Relaxed surfaces of NaNbO3 (R3c)

Miller indices refer to the conventional cell with roughly a = 5.5 Å, c = 13.7 Å. A slab's termination, or an adsorbate's site, needn't be the most stable one. Unless it was free, the lattice is the bulk crystal's, which may come from another functional.

A (11-20) slab (8 Na, 8 Nb and 24 O atoms), relaxed in r2SCAN+rVV10 with the first 16 atoms held:
40
Lattice="5.5528 0 0 0.1708 7.7903 0 0 0 26.1872" pbc="T T F"
O 5.662 5.852 11.324
Nb 0.171 0.118 11.727
Na 3.108 2.147 11.727
Nb 0.256 4.013 11.727
Na 3.194 6.043 11.727
O 5.577 1.957 12.13
O 4.049 4.169 12.877
O 1.754 7.49 12.908
O 1.272 4.169 13.31
O 4.53 7.49 13.279
O 2.801 1.957 14.058
Nb 2.947 0.118 14.46
Na 0.332 2.147 14.46
Nb 3.033 4.013 14.46
Na 0.417 6.043 14.46
O 2.886 5.852 14.863
O 4.576 4.012 7.794
O 4.664 7.74 8.028
O 2.623 1.986 8.524
Na 0.246 2.03 8.747
Nb 3.21 3.882 8.912
Na 0.332 5.924 8.894
O 2.723 5.866 8.948
Nb 3.038 0.082 9.022
O 1.086 0.241 10.095
O 4.249 3.58 10.369
O 1.476 3.679 10.357
O 3.855 0.236 10.66
O 1.078 0.236 15.527
O 1.473 3.58 15.818
O 4.252 3.679 15.83
O 3.862 0.241 16.092
Nb 0.262 0.082 17.166
O 5.5 5.866 17.239
Nb 0.433 3.882 17.275
Na 3.109 5.924 17.293
Na 3.022 2.03 17.44
O 5.4 1.986 17.663
O 1.888 7.74 18.159
O 1.8 4.012 18.393

A (11-20) slab (12 Na, 12 Nb and 36 O atoms), relaxed in r2SCAN+rVV10 with the first 24 atoms held:
60
Lattice="5.5528 0 0 0.1708 7.7903 0 0 0 31.6539" pbc="T T F"
O 4.049 4.169 12.877
O 1.754 7.49 12.908
O 1.272 4.169 13.31
O 4.53 7.49 13.279
O 2.801 1.957 14.058
Nb 2.947 0.118 14.46
Na 0.332 2.147 14.46
Nb 3.033 4.013 14.46
Na 0.417 6.043 14.46
O 2.886 5.852 14.863
O 1.187 0.274 15.61
O 4.445 3.595 15.641
O 3.963 0.274 16.044
O 1.669 3.595 16.013
O 5.662 5.852 16.791
Nb 0.171 0.118 17.194
Na 3.108 2.147 17.194
Nb 0.256 4.013 17.194
Na 3.194 6.043 17.194
O 5.577 1.957 17.596
O 4.049 4.169 18.343
O 1.754 7.49 18.374
O 4.53 7.49 18.746
O 1.272 4.169 18.777
O 4.616 4.008 7.819
O 4.682 7.76 8.032
O 2.618 2 8.531
Na 0.253 2.019 8.747
Nb 3.234 3.878 8.919
Na 0.354 5.925 8.886
Nb 3.056 0.091 9.029
O 2.767 5.867 8.958
O 1.099 0.203 10.076
O 4.249 3.532 10.386
O 1.488 3.746 10.363
O 3.855 0.279 10.666
O 5.57 5.866 11.323
Nb 0.186 0.097 11.709
Nb 0.248 4.018 11.724
Na 3.16 5.996 11.721
Na 2.959 2.161 11.756
O 0.096 1.953 12.093
O 2.873 1.953 19.561
Nb 2.962 0.097 19.945
Na 0.183 2.161 19.897
Nb 3.025 4.018 19.93
Na 0.384 5.996 19.933
O 2.793 5.866 20.331
O 1.079 0.279 20.988
O 1.473 3.532 21.267
O 4.264 3.746 21.291
O 3.875 0.203 21.578
Nb 0.28 0.091 22.625
Nb 0.458 3.878 22.734
O 5.543 5.867 22.696
Na 3.131 5.925 22.768
Na 3.029 2.019 22.907
O 5.395 2 23.123
O 1.906 7.76 23.622
O 1.839 4.008 23.835
